Relaxed structures from a DFT study of these cases:
- a full inhibitor layer of butanethiol (bound by BuSH + OH* → C4H9S* + H2O) on amorphous TiO2 with 4.1 OH per nm²
- an inhibitor layer of butanethiol (bound by BuSH + OH* → C4H9S* + H2O) on amorphous TiO2 with 4.1 OH per nm²

They can include metastable forms and reference structures, such as a clean host or a free molecule. Learned potentials proposed many of the starting structures, and made any amorphous part.

A slab (C12H30O72S3Ti36), relaxed in r2SCAN+rVV10 with the first 47 atoms held:
153
Lattice="13 0 0 -6.5 11.2583 0 0 0 32.5" pbc="T T F"
O 7.145 3.862 6
O -3.152 5.491 6.403
O 4.19 3.112 6.476
O 3.922 0.177 6.751
Ti 8.773 4.061 6.781
O -2.293 8.465 6.923
O 9.6 2.466 7.042
Ti 5.65 3.967 7.07
Ti -2.344 6.75 7.476
Ti 3.905 1.723 7.724
O 5.365 5.664 7.66
Ti -2.189 10.043 7.885
O -0.652 6.258 7.987
Ti 9.406 1.253 8.396
O 8.118 4.448 8.43
O 4.618 8.38 8.356
O 4.009 11.092 8.418
O 5.609 2.754 8.466
O 7.615 0.843 8.588
O 2.293 1.978 8.579
O -0.467 9.516 8.633
O -3.709 9.711 8.83
Ti 5.281 6.845 9.042
O 4.681 0.531 9.054
O -3.212 6.684 9.059
O 7.301 7.459 9.077
O 1.489 4.777 9.332
O 6.505 10.214 9.358
Ti 4.756 9.804 9.48
Ti 6.247 1.338 9.596
Ti 8.244 5.801 9.605
Ti 0.101 5.889 9.558
Ti -5.105 9.102 9.731
O 9.809 2.031 9.945
O 3.756 6.204 9.909
Ti 1.299 1.832 10.098
Ti 0.307 9.35 10.187
O 2.165 9.78 10.227
O -0.526 1.768 10.281
O 6.402 5.481 10.282
O 0.693 7.411 10.531
Ti 2.87 4.807 10.566
O -1.097 5.112 10.661
O 4.293 3.589 10.766
O 5.373 8.192 10.752
O -0.17 11.157 10.923
O 1.778 0.325 10.963
O 6.785 2.576 11.076
Ti 10.99 1.42 11.197
O 8.908 5.043 11.157
O 1.807 3.08 11.342
O -1.366 8.974 11.308
O 4.382 10.724 11.258
Ti 5.803 4.263 11.449
O -4.406 8.732 11.426
Ti -2.444 4.935 11.837
Ti 2.671 10.133 11.943
O 1.96 5.521 12.1
O 8.773 0.705 12.192
O 10.695 3.042 12.164
O 4.673 5.616 12.337
Ti 1.531 7.306 12.29
Ti -2.86 8.567 12.313
Ti 5.08 7.53 12.381
O 3.137 8.159 12.35
O 0.944 9.348 12.441
O -2.426 6.763 12.513
Ti 2.17 0.091 12.725
Ti 7.444 1.839 12.682
Ti -0.741 10.402 12.65
O -2.703 10.568 12.737
O 6.803 6.967 13.002
O 11.929 1.177 13.065
Ti 1.893 3.394 13.218
O 6.283 3.913 13.329
O 6.223 0.76 13.452
O 5.507 8.996 13.486
O 2.226 1.644 13.585
O -5.559 10.344 13.626
O -2.138 4.755 13.776
Ti -1.444 2.976 13.892
O 0.556 6.911 13.88
O 0.285 3.63 13.96
H 0.288 5.983 13.984
Ti 7.324 8.323 14.038
Ti 5.51 10.839 13.966
O 8.333 2.636 14.115
O -3.753 8.181 14.055
O -1.099 9.247 14.078
O 3.593 10.541 14.119
O 3.241 4.06 14.245
Ti 4.751 5.027 14.167
Ti -2.874 6.433 14.407
O 4.298 6.775 14.567
H 7.07 0.343 14.973
Ti 7.464 4.223 15.037
O 8.601 5.596 14.994
Ti -0.298 8.254 15.336
O 10.697 2.443 15.363
O 7.863 0.34 15.539
O -1.58 6.858 15.516
O 1.443 8.889 15.471
O 5.919 4.943 15.619
O 6.752 7.969 15.704
Ti 2.762 10.073 15.689
H -4.6 10.66 15.669
Ti 8.986 1.895 15.799
H 4.012 0.525 15.916
S 12.706 0.293 16.064
H 1.979 1.949 16.134
Ti 5.006 7.507 16.11
H 0.201 4.777 16.338
O 4.047 8.982 16.431
H 4.29 2.97 16.493
O 8.069 3.22 16.519
C -5.065 11.162 16.517
H -3.108 8.657 16.785
O 9.738 0.374 16.898
C 3.707 0.921 16.893
C 2.202 1.174 16.873
H 1.85 6.673 16.882
H 10.683 0.387 17.135
H 5.578 1.979 17.191
C 4.504 2.176 17.211
H -5.103 10.454 17.347
H 0.155 3.339 17.352
C 0.276 4.424 17.371
S -0.824 9.124 17.416
H 2.431 4.348 17.479
H 8.369 6.877 17.534
H 3.949 0.142 17.619
C -2.563 8.636 17.731
H 1.866 1.555 17.842
H -2.174 6.53 17.833
H -0.568 4.847 17.921
C 1.798 6.353 17.932
C 1.602 4.844 17.991
S 4.604 6.233 17.981
H 4.261 2.566 18.202
H 0.92 6.853 18.361
C -2.711 7.285 18.411
H -2.98 9.423 18.364
C 8.822 6.878 18.532
H 9.173 4.743 18.589
H 3.056 7.967 18.649
C 3.024 6.878 18.666
H 1.644 4.517 19.037
H 8.274 7.631 19.112
H 7.599 5.221 19.219
C 8.651 5.507 19.171
H -2.243 7.321 19.401
H 3.011 6.553 19.71
H 9.056 5.491 20.186
